Relaxed structures from a DFT study of an adatom of Te on free-standing monolayer 2H-MoTe2

They can include metastable forms and reference structures, such as a clean host or a free molecule. Learned potentials proposed many of the starting structures, and made any amorphous part.

A slab (Mo36Te73, charge -1, net moment 1 μB), relaxed in r2SCAN+rVV10:
109
Lattice="21.2375 0 0 -10.6187 18.3922 0 0 0 20" pbc="T T F"
Te 7.081 2.045 6.999
Te 10.624 2.043 6.984
Te 14.163 2.043 6.984
Te 17.705 2.042 6.999
Te -0.002 2.061 6.964
Te 3.552 2.066 6.964
Te -1.766 5.116 6.984
Te 1.774 5.103 7.007
Te 5.316 5.119 6.983
Te 8.853 5.111 6.985
Te 12.394 5.109 6.99
Te 15.933 5.109 6.984
Te -3.533 8.175 6.994
Te 0.006 8.175 6.989
Te 3.543 8.176 6.99
Te 7.081 8.176 6.992
Te 10.622 8.174 6.985
Te 14.164 8.174 6.984
Te -5.3 11.236 6.986
Te -1.762 11.239 6.99
Te 1.776 11.239 6.997
Te 5.312 11.24 6.99
Te 8.846 11.233 6.984
Te 12.39 11.242 6.999
Te -7.063 14.291 6.967
Te -3.538 14.307 7.003
Te 0.007 14.303 6.99
Te 3.545 14.304 6.989
Te 7.089 14.308 7.007
Te 10.608 14.288 6.964
Te -5.286 17.367 6.967
Te -1.759 17.368 6.986
Te 1.775 17.368 6.994
Te 5.308 17.368 6.984
Te 8.835 17.367 6.964
Te -8.843 17.37 7.063
Mo 10.622 0.004 8.78
Mo 14.167 0.004 8.78
Mo 3.632 0.059 8.773
Mo 21.154 0.051 8.773
Mo 1.773 3.034 8.782
Mo -1.749 3.077 8.778
Mo 5.298 3.083 8.778
Mo 8.862 3.07 8.778
Mo 12.394 3.06 8.778
Mo 15.926 3.069 8.778
Mo -3.536 6.125 8.78
Mo -0.005 6.136 8.784
Mo 3.555 6.136 8.783
Mo 7.085 6.131 8.78
Mo 10.62 6.133 8.778
Mo 14.168 6.133 8.778
Mo -5.309 9.195 8.78
Mo -1.758 9.198 8.783
Mo 1.774 9.19 8.785
Mo 5.31 9.199 8.784
Mo 8.854 9.195 8.78
Mo 12.393 9.187 8.778
Mo -7.061 12.268 8.778
Mo -3.533 12.253 8.783
Mo 0.002 12.263 8.785
Mo 3.549 12.265 8.785
Mo 7.085 12.25 8.783
Mo 10.6 12.267 8.778
Mo 12.386 15.222 8.773
Mo -5.325 15.339 8.781
Mo -1.756 15.329 8.783
Mo 1.777 15.32 8.783
Mo 5.305 15.333 8.784
Mo 8.88 15.344 8.782
Mo -3.533 18.377 8.778
Mo 7.082 18.372 8.778
Te -8.842 17.37 10.398
Te 7.082 2.046 10.558
Te 10.624 2.045 10.573
Te 14.163 2.045 10.574
Te 17.704 2.043 10.559
Te -0.006 2.054 10.594
Te 3.556 2.058 10.594
Te -1.768 5.113 10.578
Te 1.774 5.1 10.562
Te 5.318 5.115 10.579
Te 8.855 5.109 10.572
Te 12.394 5.109 10.566
Te 15.931 5.108 10.574
Te -3.535 8.174 10.569
Te 0.005 8.174 10.58
Te 3.544 8.175 10.579
Te 7.083 8.175 10.571
Te 10.624 8.173 10.572
Te 14.162 8.173 10.573
Te -5.304 11.236 10.575
Te -1.764 11.239 10.578
Te 1.775 11.239 10.573
Te 5.314 11.24 10.579
Te 8.85 11.233 10.579
Te 12.391 11.241 10.558
Te -7.07 14.291 10.59
Te -3.541 14.309 10.563
Te 0.006 14.305 10.578
Te 3.545 14.305 10.58
Te 7.092 14.31 10.562
Te 10.617 14.288 10.594
Te -5.29 17.374 10.59
Te -1.761 17.372 10.575
Te 1.775 17.371 10.569
Te 5.309 17.372 10.578
Te 8.84 17.375 10.594
Te -8.85 17.376 13.036

A slab (Mo36Te73, charge -1, net moment 1 μB), relaxed in r2SCAN+rVV10:
109
Lattice="21.2375 0 0 -10.6187 18.3922 0 0 0 20" pbc="T T F"
Te -0.008 2.039 6.909
Te 3.544 2.04 6.883
Te 7.083 2.039 6.885
Te 10.621 2.039 6.888
Te 14.158 2.037 6.884
Te 17.701 2.039 6.892
Te -1.767 5.103 6.897
Te 1.769 5.115 6.883
Te 5.307 5.108 6.886
Te 8.851 5.107 6.884
Te 12.394 5.107 6.885
Te 15.936 5.109 6.889
Te -3.533 8.173 6.895
Te -0.002 8.171 6.898
Te 3.538 8.18 6.885
Te 7.079 8.177 6.884
Te 10.622 8.176 6.886
Te 14.165 8.177 6.887
Te -5.305 11.242 6.895
Te -1.768 11.241 6.895
Te 1.768 11.241 6.894
Te 5.306 11.244 6.888
Te 8.85 11.245 6.886
Te 12.394 11.244 6.887
Te -7.077 14.311 6.895
Te -3.538 14.306 6.895
Te 0 14.305 6.896
Te 3.539 14.309 6.893
Te 7.074 14.308 6.884
Te 10.623 14.312 6.889
Te -8.853 17.376 6.897
Te -5.313 17.371 6.898
Te -1.77 17.368 6.894
Te 1.773 17.368 6.893
Te 5.32 17.376 6.904
Te 8.847 17.376 6.892
Mo 3.538 0.003 8.692
Mo 7.081 0 8.686
Mo 14.156 0.001 8.688
Mo 17.711 0.008 8.7
Mo 1.789 3.076 8.662
Mo 5.319 3.061 8.677
Mo 8.851 3.064 8.679
Mo 12.391 3.063 8.679
Mo 15.922 3.06 8.673
Mo 19.449 3.061 8.698
Mo -3.535 6.132 8.688
Mo 0.002 6.128 8.692
Mo 3.541 6.141 8.677
Mo 7.082 6.133 8.675
Mo 10.621 6.13 8.677
Mo 14.161 6.133 8.678
Mo -5.306 9.197 8.685
Mo -1.769 9.2 8.69
Mo 1.771 9.198 8.686
Mo 5.309 9.198 8.679
Mo 8.85 9.199 8.677
Mo 12.393 9.199 8.68
Mo -7.077 12.264 8.685
Mo -3.536 12.264 8.69
Mo 0 12.262 8.69
Mo 3.538 12.264 8.685
Mo 7.078 12.265 8.679
Mo 10.622 12.262 8.678
Mo -8.845 15.331 8.688
Mo -5.305 15.326 8.69
Mo -1.769 15.326 8.69
Mo 1.77 15.327 8.689
Mo 5.309 15.324 8.688
Mo 8.842 15.324 8.673
Mo 0.001 18.389 8.685
Mo 10.606 18.378 8.698
Te -0.029 2.027 10.505
Te 7.081 2.046 10.477
Te 10.621 2.045 10.474
Te 14.161 2.046 10.478
Te 3.544 2.05 10.481
Te 17.691 2.051 10.508
Te -1.769 5.104 10.492
Te 1.778 5.109 10.481
Te 5.31 5.109 10.467
Te 8.85 5.11 10.47
Te 12.392 5.109 10.47
Te 15.929 5.103 10.473
Te -3.538 8.172 10.482
Te 0.002 8.171 10.482
Te 3.542 8.174 10.477
Te 7.081 8.175 10.47
Te 10.62 8.175 10.469
Te 14.16 8.173 10.475
Te -5.309 11.24 10.479
Te -1.768 11.241 10.485
Te 1.772 11.239 10.481
Te 5.312 11.241 10.474
Te 8.85 11.243 10.47
Te 12.388 11.242 10.475
Te -7.08 14.308 10.482
Te -3.538 14.306 10.485
Te 0.001 14.306 10.483
Te 3.541 14.306 10.482
Te 7.083 14.307 10.478
Te 10.614 14.309 10.473
Te -8.852 17.374 10.493
Te -5.311 17.374 10.482
Te -1.769 17.372 10.481
Te 1.771 17.371 10.482
Te 5.315 17.373 10.483
Te 8.852 17.362 10.507
Te 20.277 1.49 13.117

A slab (Mo36Te73, charge -1, net moment 3 μB), relaxed in r2SCAN+rVV10:
109
Lattice="21.2375 0 0 -10.6187 18.3922 0 0 0 20" pbc="T T F"
Te 3.544 2.039 6.941
Te 7.088 2.037 6.95
Te 10.625 2.038 6.941
Te 14.171 2.025 6.946
Te 8.857 5.105 6.945
Te 15.951 5.109 6.946
Te -1.761 5.2 6.853
Te 3.548 8.173 6.947
Te 7.087 8.171 6.95
Te 10.626 8.17 6.945
Te 14.167 8.173 6.941
Te -5.293 11.236 6.941
Te -1.761 11.244 6.944
Te 1.773 11.238 6.947
Te 5.316 11.234 6.947
Te 12.399 11.237 6.95
Te -7.049 14.279 6.941
Te 0.001 14.296 6.944
Te 10.626 14.304 6.941
Te -8.757 17.318 6.902
Te 5.235 17.318 6.853
Te -5.271 17.359 6.942
Te -1.758 17.359 6.941
Te -0.028 2.027 7.016
Te 17.742 2.019 7.023
Te 1.764 5.106 6.957
Te 5.309 5.103 6.956
Te 12.406 5.099 6.954
Te -3.535 8.189 6.955
Te 0.015 8.188 6.956
Te 8.855 11.244 6.955
Te -3.528 14.299 6.953
Te 3.536 14.286 6.956
Te 7.079 14.313 6.958
Te 1.76 17.36 6.955
Te 8.85 17.404 7.016
Mo 10.61 -0.001 8.74
Mo 12.395 3.042 8.738
Mo 1.802 3.069 8.747
Mo 5.313 3.051 8.742
Mo 8.861 3.063 8.739
Mo 15.907 3.078 8.738
Mo -1.759 3.319 8.74
Mo -3.502 6.137 8.74
Mo -0.023 6.139 8.744
Mo 3.537 6.137 8.744
Mo 7.088 6.125 8.741
Mo 10.626 6.127 8.738
Mo 14.182 6.138 8.738
Mo -5.312 9.205 8.74
Mo -1.76 9.214 8.743
Mo 1.788 9.204 8.744
Mo 5.317 9.192 8.743
Mo 8.859 9.192 8.741
Mo 12.397 9.188 8.738
Mo -7.054 12.247 8.74
Mo 3.542 12.243 8.744
Mo -3.529 12.254 8.744
Mo 0.003 12.26 8.744
Mo 7.073 12.261 8.744
Mo 10.634 12.267 8.741
Mo -8.813 15.282 8.739
Mo -5.297 15.32 8.745
Mo -1.757 15.322 8.744
Mo 1.76 15.31 8.743
Mo 5.291 15.344 8.744
Mo 8.863 15.298 8.747
Mo -10.444 18.292 8.746
Mo 6.865 18.258 8.74
Mo -7.022 18.384 8.739
Mo -3.513 18.379 8.741
Mo 3.554 18.357 8.74
Te -0.035 2.03 10.478
Te 3.551 2.037 10.547
Te 7.091 2.039 10.532
Te 10.626 2.04 10.536
Te 14.171 2.027 10.531
Te 17.739 2.021 10.456
Te 1.764 5.107 10.534
Te 5.312 5.102 10.529
Te 8.859 5.105 10.533
Te 12.407 5.099 10.521
Te 15.949 5.108 10.531
Te -3.538 8.187 10.526
Te 0.013 8.188 10.532
Te 3.549 8.173 10.541
Te 7.089 8.169 10.534
Te 10.628 8.169 10.533
Te 14.166 8.172 10.536
Te -5.296 11.234 10.542
Te -1.762 11.243 10.544
Te 1.773 11.238 10.542
Te 5.316 11.234 10.541
Te 8.857 11.242 10.529
Te 12.4 11.233 10.531
Te -7.053 14.273 10.546
Te -3.529 14.299 10.537
Te 0.002 14.297 10.544
Te 3.535 14.288 10.532
Te 7.079 14.312 10.534
Te 10.632 14.299 10.547
Te -8.753 17.315 10.514
Te -5.268 17.365 10.546
Te -1.757 17.362 10.543
Te 1.761 17.363 10.527
Te 8.844 17.409 10.479
Te -1.764 5.199 10.629
Te 5.236 17.322 10.629
Te -8.612 17.232 13.147

A slab (Mo36Te73, charge -1, net moment 1 μB), relaxed in HSE06:
109
Lattice="21.0747 0 0 -10.5374 18.2512 0 0 0 20" pbc="T T F"
Te -0.011 2.022 6.934
Te 3.517 2.019 6.896
Te 7.029 2.022 6.896
Te 10.539 2.023 6.899
Te 14.051 2.022 6.898
Te 17.57 2.023 6.914
Te -1.754 5.06 6.92
Te 1.751 5.078 6.895
Te 5.265 5.067 6.897
Te 8.782 5.067 6.894
Te 12.298 5.068 6.898
Te 15.814 5.069 6.904
Te -3.507 8.109 6.91
Te -0.004 8.109 6.91
Te 3.509 8.118 6.896
Te 7.023 8.114 6.894
Te 10.54 8.113 6.897
Te 14.055 8.114 6.9
Te -5.265 11.156 6.908
Te -1.756 11.154 6.908
Te 1.753 11.155 6.905
Te 5.265 11.158 6.9
Te 8.782 11.159 6.897
Te 12.298 11.158 6.9
Te -7.025 14.202 6.91
Te -3.512 14.195 6.908
Te 0 14.196 6.908
Te 3.512 14.2 6.905
Te 7.02 14.199 6.897
Te 10.541 14.203 6.904
Te -8.789 17.245 6.92
Te -5.273 17.235 6.91
Te -1.756 17.234 6.905
Te 1.76 17.235 6.905
Te 5.28 17.244 6.919
Te 8.781 17.246 6.915
Mo 7.027 0 8.69
Mo 14.046 0.001 8.693
Mo 17.573 0.007 8.713
Mo 5.278 3.036 8.68
Mo 8.782 3.04 8.682
Mo 12.295 3.039 8.683
Mo 15.799 3.037 8.681
Mo 19.3 3.036 8.72
Mo 1.778 3.054 8.665
Mo -3.509 6.084 8.698
Mo -0.002 6.087 8.701
Mo 3.512 6.095 8.68
Mo 7.027 6.085 8.678
Mo 10.538 6.083 8.68
Mo 14.051 6.086 8.684
Mo -5.267 9.126 8.691
Mo -1.756 9.131 8.696
Mo 1.757 9.128 8.69
Mo 5.267 9.128 8.682
Mo 8.781 9.127 8.68
Mo 12.297 9.127 8.684
Mo -7.024 12.169 8.691
Mo -3.509 12.169 8.695
Mo -0.001 12.168 8.694
Mo 3.51 12.17 8.689
Mo 7.023 12.17 8.683
Mo 10.54 12.168 8.684
Mo -8.779 15.212 8.698
Mo -5.264 15.207 8.696
Mo -1.756 15.209 8.694
Mo 1.756 15.209 8.693
Mo 5.268 15.206 8.693
Mo 8.774 15.205 8.681
Mo -7.023 18.248 8.701
Mo 0.001 18.248 8.689
Mo 10.523 18.238 8.72
Te -0.034 2.008 10.536
Te 3.517 2.034 10.477
Te 7.026 2.03 10.473
Te 10.539 2.029 10.47
Te 14.05 2.03 10.476
Te 17.55 2.034 10.513
Te -1.755 5.071 10.496
Te 1.764 5.071 10.477
Te 5.268 5.069 10.461
Te 8.781 5.071 10.466
Te 12.295 5.069 10.467
Te 15.804 5.064 10.474
Te -3.512 8.111 10.481
Te 0.002 8.115 10.483
Te 3.515 8.112 10.473
Te 7.025 8.111 10.466
Te 10.537 8.111 10.466
Te 14.049 8.11 10.473
Te -5.269 11.153 10.478
Te -1.755 11.156 10.484
Te 1.758 11.154 10.477
Te 5.27 11.154 10.47
Te 8.781 11.155 10.467
Te 12.292 11.154 10.473
Te -7.025 14.196 10.482
Te -3.51 14.196 10.484
Te 0.001 14.196 10.48
Te 3.513 14.195 10.479
Te 7.026 14.195 10.476
Te 10.531 14.196 10.475
Te -8.78 17.238 10.496
Te -5.265 17.238 10.483
Te -1.755 17.239 10.477
Te 1.756 17.238 10.479
Te 5.269 17.238 10.483
Te 8.78 17.223 10.512
Te 20.039 1.43 13.106

A slab (Mo36Te73, charge -2), relaxed in r2SCAN+rVV10:
109
Lattice="21.2375 0 0 -10.6187 18.3922 0 0 0 20" pbc="T T F"
Te 3.569 2.086 7.034
Te 1.781 5.145 7.04
Te -7.081 14.32 7.03
Te 10.598 14.317 7.034
Te 5.271 17.347 7.049
Te 8.754 17.323 6.952
Te -5.269 17.366 7.003
Te -1.752 17.357 7.046
Te 0.058 2.041 7.111
Te 7.088 2.026 7.086
Te 10.624 2.037 7.061
Te 14.166 2.031 7.057
Te 17.72 2.001 7.091
Te -1.757 5.097 7.056
Te 5.311 5.122 7.073
Te 8.852 5.11 7.052
Te 12.396 5.108 7.068
Te 15.943 5.096 7.059
Te -3.539 8.171 7.067
Te -0.003 8.175 7.073
Te 3.539 8.189 7.061
Te 7.079 8.181 7.072
Te 10.622 8.18 7.058
Te 14.162 8.176 7.053
Te -5.311 11.242 7.051
Te -1.777 11.241 7.054
Te 1.76 11.242 7.067
Te 5.298 11.242 7.055
Te 8.84 11.244 7.05
Te 12.384 11.264 7.079
Te -3.559 14.315 7.093
Te -0.007 14.295 7.058
Te 3.522 14.292 7.053
Te 7.069 14.302 7.093
Te 1.761 17.353 7.061
Te -8.877 17.458 7.21
Mo 12.398 3.053 8.85
Mo 15.929 3.054 8.85
Mo 14.177 6.135 8.849
Mo 12.394 9.195 8.848
Mo -7.055 12.293 8.847
Mo 10.581 12.292 8.848
Mo 12.382 15.234 8.841
Mo 3.756 0.084 8.858
Mo -1.743 3.08 8.854
Mo 5.31 3.077 8.856
Mo 8.868 3.077 8.851
Mo 1.872 3.156 8.861
Mo -3.531 6.122 8.852
Mo 0.012 6.124 8.856
Mo 7.097 6.131 8.854
Mo 10.612 6.135 8.85
Mo 3.525 6.16 8.858
Mo -1.774 9.211 8.854
Mo 1.771 9.204 8.857
Mo 5.301 9.214 8.856
Mo 8.858 9.212 8.852
Mo 15.918 9.203 8.851
Mo -3.546 12.241 8.854
Mo 7.067 12.233 8.855
Mo -0.018 12.259 8.856
Mo 3.536 12.263 8.857
Mo -1.752 15.336 8.855
Mo 1.762 15.307 8.855
Mo 5.262 15.323 8.855
Mo -5.358 15.375 8.855
Mo 8.858 15.372 8.856
Mo -3.519 18.325 8.851
Mo 7.061 18.283 8.852
Mo 0 18.377 8.852
Mo 3.521 18.377 8.852
Mo 10.3 18.354 8.857
Te -8.875 17.461 10.385
Te 0.047 2.043 10.608
Te 7.092 2.025 10.619
Te 10.625 2.038 10.64
Te 14.166 2.034 10.643
Te 17.716 2.002 10.613
Te 5.314 5.122 10.64
Te 12.397 5.108 10.631
Te 15.941 5.095 10.641
Te -3.543 8.171 10.637
Te -0.005 8.175 10.64
Te 7.083 8.181 10.636
Te 10.625 8.181 10.642
Te 14.16 8.176 10.645
Te 1.76 11.243 10.646
Te 12.385 11.262 10.618
Te -3.561 14.315 10.618
Te 7.07 14.302 10.62
Te 1.761 17.356 10.645
Te 3.573 2.084 10.686
Te -1.761 5.098 10.653
Te 1.781 5.147 10.678
Te 8.855 5.109 10.651
Te 3.54 8.19 10.654
Te -5.317 11.243 10.651
Te -1.78 11.241 10.656
Te 5.3 11.242 10.657
Te 8.846 11.245 10.654
Te -7.094 14.321 10.669
Te -0.008 14.297 10.653
Te 3.522 14.294 10.659
Te 10.611 14.319 10.666
Te -5.265 17.371 10.709
Te -1.752 17.36 10.66
Te 5.27 17.35 10.657
Te 8.752 17.326 10.763
Te -8.825 17.337 13.048

A slab (Mo36Te73, charge -2), relaxed in HSE06:
109
Lattice="21.0747 0 0 -10.5374 18.2512 0 0 0 20" pbc="T T F"
Te -5.151 17.175 6.953
Te 8.75 17.242 7.034
Te 6.988 1.963 7.135
Te 10.523 2.013 7.072
Te 14.035 2.022 7.078
Te 17.539 2.011 7.111
Te -0.051 2.078 7.058
Te 8.755 5.049 7.084
Te -1.764 5.091 7.1
Te 1.736 5.117 7.06
Te 5.248 5.051 7.068
Te 12.278 5.066 7.094
Te 15.795 5.073 7.074
Te -3.518 8.124 7.097
Te -0.001 8.133 7.075
Te 3.514 8.108 7.095
Te 7.023 8.106 7.092
Te 10.531 8.111 7.073
Te 14.042 8.118 7.079
Te -5.257 11.158 7.067
Te -1.741 11.154 7.076
Te 1.771 11.153 7.091
Te 5.279 11.153 7.073
Te 8.784 11.157 7.073
Te 12.3 11.183 7.116
Te -7 14.209 7.057
Te -3.496 14.189 7.132
Te 0.028 14.174 7.068
Te 3.527 14.182 7.075
Te 7.053 14.209 7.124
Te 10.55 14.218 7.051
Te -1.701 17.2 7.063
Te 1.769 17.217 7.091
Te 5.252 17.222 7.062
Te 3.42 2.019 7.165
Te -8.723 17.338 7.262
Mo 20.865 0.102 8.881
Mo 8.785 3.021 8.865
Mo 12.274 3.021 8.864
Mo 5.22 3.069 8.872
Mo 15.769 3.054 8.866
Mo 19.299 3.058 8.874
Mo 1.602 3.155 8.881
Mo 0.011 6.134 8.874
Mo 3.506 6.074 8.872
Mo 7.001 6.069 8.867
Mo 10.51 6.089 8.864
Mo 14.049 6.09 8.865
Mo 17.535 6.091 8.869
Mo -1.742 9.143 8.871
Mo 1.751 9.13 8.871
Mo 5.271 9.14 8.869
Mo 8.794 9.134 8.866
Mo 12.285 9.115 8.864
Mo 15.787 9.147 8.868
Mo -3.5 12.121 8.872
Mo 7.032 12.141 8.869
Mo -6.967 12.202 8.867
Mo 0.009 12.169 8.871
Mo 3.537 12.166 8.87
Mo 10.502 12.212 8.865
Mo 12.31 15.106 8.865
Mo -1.68 15.202 8.872
Mo 1.772 15.173 8.869
Mo 5.248 15.221 8.869
Mo -5.283 15.257 8.877
Mo 8.846 15.26 8.874
Mo -3.472 18.092 8.87
Mo -6.626 18.2 8.884
Mo 0.014 18.242 8.867
Mo 3.524 18.242 8.866
Mo 6.993 18.182 8.867
Te -8.724 17.344 10.384
Te 3.432 2.029 10.598
Te 6.993 1.964 10.604
Te 17.533 2.009 10.627
Te 8.758 5.049 10.647
Te -1.767 5.094 10.646
Te 12.277 5.066 10.635
Te -3.521 8.124 10.642
Te 3.516 8.11 10.647
Te 7.026 8.106 10.642
Te 12.298 11.18 10.617
Te -3.494 14.187 10.617
Te 7.052 14.207 10.619
Te 1.77 17.22 10.643
Te 10.524 2.015 10.659
Te 14.034 2.023 10.652
Te -0.056 2.079 10.703
Te 1.737 5.123 10.692
Te 5.253 5.054 10.673
Te 15.792 5.071 10.66
Te -0.002 8.135 10.669
Te 10.532 8.11 10.656
Te 14.039 8.117 10.653
Te -5.262 11.157 10.672
Te -1.741 11.153 10.667
Te 1.772 11.154 10.652
Te 5.28 11.152 10.666
Te 8.788 11.157 10.662
Te -7.01 14.209 10.686
Te 0.03 14.175 10.674
Te 3.527 14.183 10.664
Te 10.559 14.217 10.689
Te -1.697 17.203 10.677
Te 5.25 17.224 10.673
Te 8.738 17.244 10.716
Te -5.14 17.176 10.806
Te -8.797 17.184 13.047

A slab (Mo36Te73), relaxed in HSE06:
109
Lattice="21.0747 0 0 -10.5374 18.2512 0 0 0 20" pbc="T T F"
Te -0.006 2.044 6.969
Te 3.519 2.044 6.968
Te 7.023 2.027 7.006
Te 10.539 2.028 6.988
Te 14.05 2.028 6.988
Te 17.566 2.027 7.007
Te -1.757 5.078 6.986
Te 1.757 5.062 7.013
Te 5.27 5.078 6.986
Te 8.782 5.071 6.988
Te 12.294 5.069 6.998
Te 15.807 5.07 6.988
Te -3.509 8.113 7.001
Te 0.003 8.113 6.993
Te 3.511 8.113 6.993
Te 7.023 8.113 7.001
Te 10.537 8.11 6.987
Te 14.051 8.11 6.987
Te -5.261 11.148 6.985
Te 8.775 11.148 6.986
Te -1.753 11.154 6.993
Te 1.757 11.155 7.005
Te 5.267 11.155 6.993
Te 12.294 11.156 7.007
Te -7.014 14.181 6.967
Te -3.517 14.199 7.013
Te 0.001 14.195 6.993
Te 3.513 14.195 6.994
Te 7.031 14.199 7.014
Te 10.527 14.181 6.968
Te -5.251 17.236 6.968
Te -1.748 17.236 6.987
Te 1.757 17.236 7.002
Te 5.262 17.236 6.987
Te 8.765 17.236 6.969
Te -8.781 17.237 7.055
Mo 3.591 0.045 8.771
Mo 10.532 0.005 8.781
Mo 14.057 0.005 8.781
Mo 20.997 0.045 8.772
Mo 1.757 3.006 8.781
Mo 8.792 3.048 8.778
Mo 12.294 3.035 8.779
Mo 15.797 3.048 8.778
Mo -1.736 3.057 8.778
Mo 5.249 3.057 8.777
Mo -0.012 6.089 8.783
Mo 3.526 6.089 8.783
Mo 7.026 6.076 8.78
Mo 10.531 6.087 8.778
Mo 14.057 6.087 8.778
Mo 17.563 6.076 8.78
Mo -1.747 9.131 8.783
Mo 1.757 9.119 8.785
Mo 5.261 9.131 8.784
Mo 8.789 9.128 8.78
Mo 12.294 9.113 8.777
Mo 15.799 9.128 8.779
Mo -7 12.177 8.776
Mo -3.513 12.152 8.782
Mo -0.006 12.173 8.785
Mo 3.52 12.173 8.786
Mo 7.027 12.153 8.783
Mo 10.514 12.177 8.777
Mo 12.294 15.116 8.771
Mo -5.299 15.227 8.78
Mo -1.744 15.22 8.783
Mo 1.757 15.201 8.784
Mo 5.258 15.22 8.784
Mo 8.813 15.227 8.781
Mo -3.509 18.228 8.777
Mo 7.023 18.228 8.778
Te -8.78 17.236 10.408
Te 7.023 2.027 10.55
Te 12.295 11.155 10.548
Te -0.01 2.036 10.587
Te 3.524 2.036 10.587
Te 10.538 2.03 10.57
Te 14.05 2.03 10.571
Te 17.565 2.028 10.55
Te -1.759 5.074 10.575
Te 1.757 5.058 10.553
Te 5.272 5.074 10.575
Te 8.783 5.07 10.57
Te 12.294 5.07 10.559
Te 15.806 5.07 10.57
Te -3.513 8.112 10.561
Te 0.001 8.111 10.575
Te 3.513 8.111 10.575
Te 7.027 8.111 10.561
Te 10.54 8.11 10.57
Te 14.049 8.111 10.57
Te -5.266 11.148 10.574
Te 8.78 11.148 10.575
Te -1.756 11.154 10.575
Te 1.757 11.155 10.566
Te 5.27 11.154 10.576
Te -7.022 14.181 10.586
Te -3.521 14.201 10.552
Te 0 14.197 10.576
Te 3.514 14.197 10.576
Te 7.035 14.201 10.553
Te 10.536 14.181 10.587
Te -5.257 17.242 10.586
Te -1.751 17.239 10.575
Te 1.757 17.239 10.562
Te 5.265 17.239 10.576
Te 8.771 17.243 10.587
Te -8.777 17.235 13.033

A slab (Mo36Te73, charge -1, net moment 1 μB), relaxed in HSE06:
109
Lattice="21.0747 0 0 -10.5374 18.2512 0 0 0 20" pbc="T T F"
Te 3.514 2.047 7.047
Te 10.542 2.027 7.03
Te 14.046 2.027 7.029
Te -0.001 2.05 7.042
Te -1.754 5.078 7.034
Te 1.758 5.102 7.024
Te 5.27 5.076 7.036
Te 8.78 5.071 7.034
Te 12.295 5.074 7.04
Te 15.809 5.071 7.033
Te -3.512 8.118 7.043
Te 0 8.12 7.037
Te 3.515 8.118 7.038
Te 7.027 8.118 7.044
Te 10.539 8.118 7.031
Te 14.051 8.118 7.03
Te -5.261 11.155 7.027
Te -1.751 11.154 7.031
Te 1.758 11.154 7.044
Te 5.266 11.154 7.032
Te 8.776 11.156 7.026
Te -7.009 14.201 7.011
Te 0.007 14.187 7.031
Te 3.509 14.186 7.031
Te 10.527 14.203 7.011
Te -5.193 17.213 6.971
Te -1.723 17.225 7.024
Te 1.757 17.227 7.039
Te 5.238 17.225 7.022
Te 8.71 17.216 6.969
Te 7.031 2.011 7.056
Te 17.559 2.012 7.054
Te 12.295 11.175 7.059
Te -3.509 14.195 7.065
Te 7.026 14.196 7.065
Te -8.78 17.295 7.162
Mo 3.743 0.006 8.827
Mo 10.546 0 8.821
Mo 14.045 0 8.82
Mo 20.848 0.012 8.824
Mo 8.799 3.043 8.82
Mo 12.295 3.037 8.819
Mo 15.79 3.043 8.818
Mo -1.758 3.061 8.821
Mo 1.753 3.113 8.828
Mo 5.274 3.061 8.824
Mo -3.513 6.086 8.821
Mo 0.002 6.099 8.825
Mo 3.513 6.097 8.826
Mo 7.027 6.087 8.823
Mo 10.533 6.093 8.82
Mo 14.057 6.093 8.819
Mo -5.276 9.136 8.821
Mo -1.751 9.137 8.824
Mo 1.757 9.127 8.826
Mo 5.266 9.137 8.825
Mo 8.792 9.138 8.822
Mo 12.295 9.121 8.819
Mo -3.507 12.143 8.825
Mo 7.023 12.143 8.825
Mo -6.987 12.194 8.819
Mo -0.003 12.169 8.826
Mo 3.518 12.169 8.826
Mo 10.502 12.196 8.819
Mo 12.298 15.112 8.813
Mo -5.287 15.238 8.826
Mo -1.724 15.214 8.825
Mo 1.758 15.192 8.824
Mo 5.239 15.215 8.824
Mo 8.805 15.243 8.825
Mo -3.476 18.196 8.822
Mo 6.991 18.196 8.819
Te -8.782 17.296 10.385
Te -0.008 2.05 10.611
Te 3.519 2.047 10.609
Te 7.033 2.012 10.588
Te 10.543 2.028 10.61
Te 14.047 2.028 10.609
Te 17.556 2.012 10.585
Te -1.757 5.076 10.611
Te 1.757 5.102 10.63
Te 5.272 5.076 10.613
Te 8.783 5.07 10.608
Te 12.295 5.074 10.598
Te 15.807 5.069 10.606
Te -3.514 8.116 10.602
Te -0.002 8.119 10.613
Te 3.516 8.118 10.613
Te 7.03 8.117 10.603
Te 10.541 8.118 10.61
Te 14.049 8.117 10.609
Te -5.265 11.155 10.618
Te -1.752 11.154 10.619
Te 1.758 11.154 10.609
Te 5.268 11.154 10.619
Te 8.781 11.156 10.618
Te 12.295 11.174 10.581
Te -7.021 14.203 10.631
Te -3.51 14.195 10.587
Te 0.008 14.188 10.619
Te 3.509 14.188 10.619
Te 7.028 14.197 10.585
Te 10.539 14.205 10.63
Te -1.722 17.228 10.622
Te 1.758 17.23 10.605
Te 5.239 17.229 10.62
Te -5.189 17.218 10.682
Te 8.707 17.222 10.679
Te -8.801 17.186 13.031
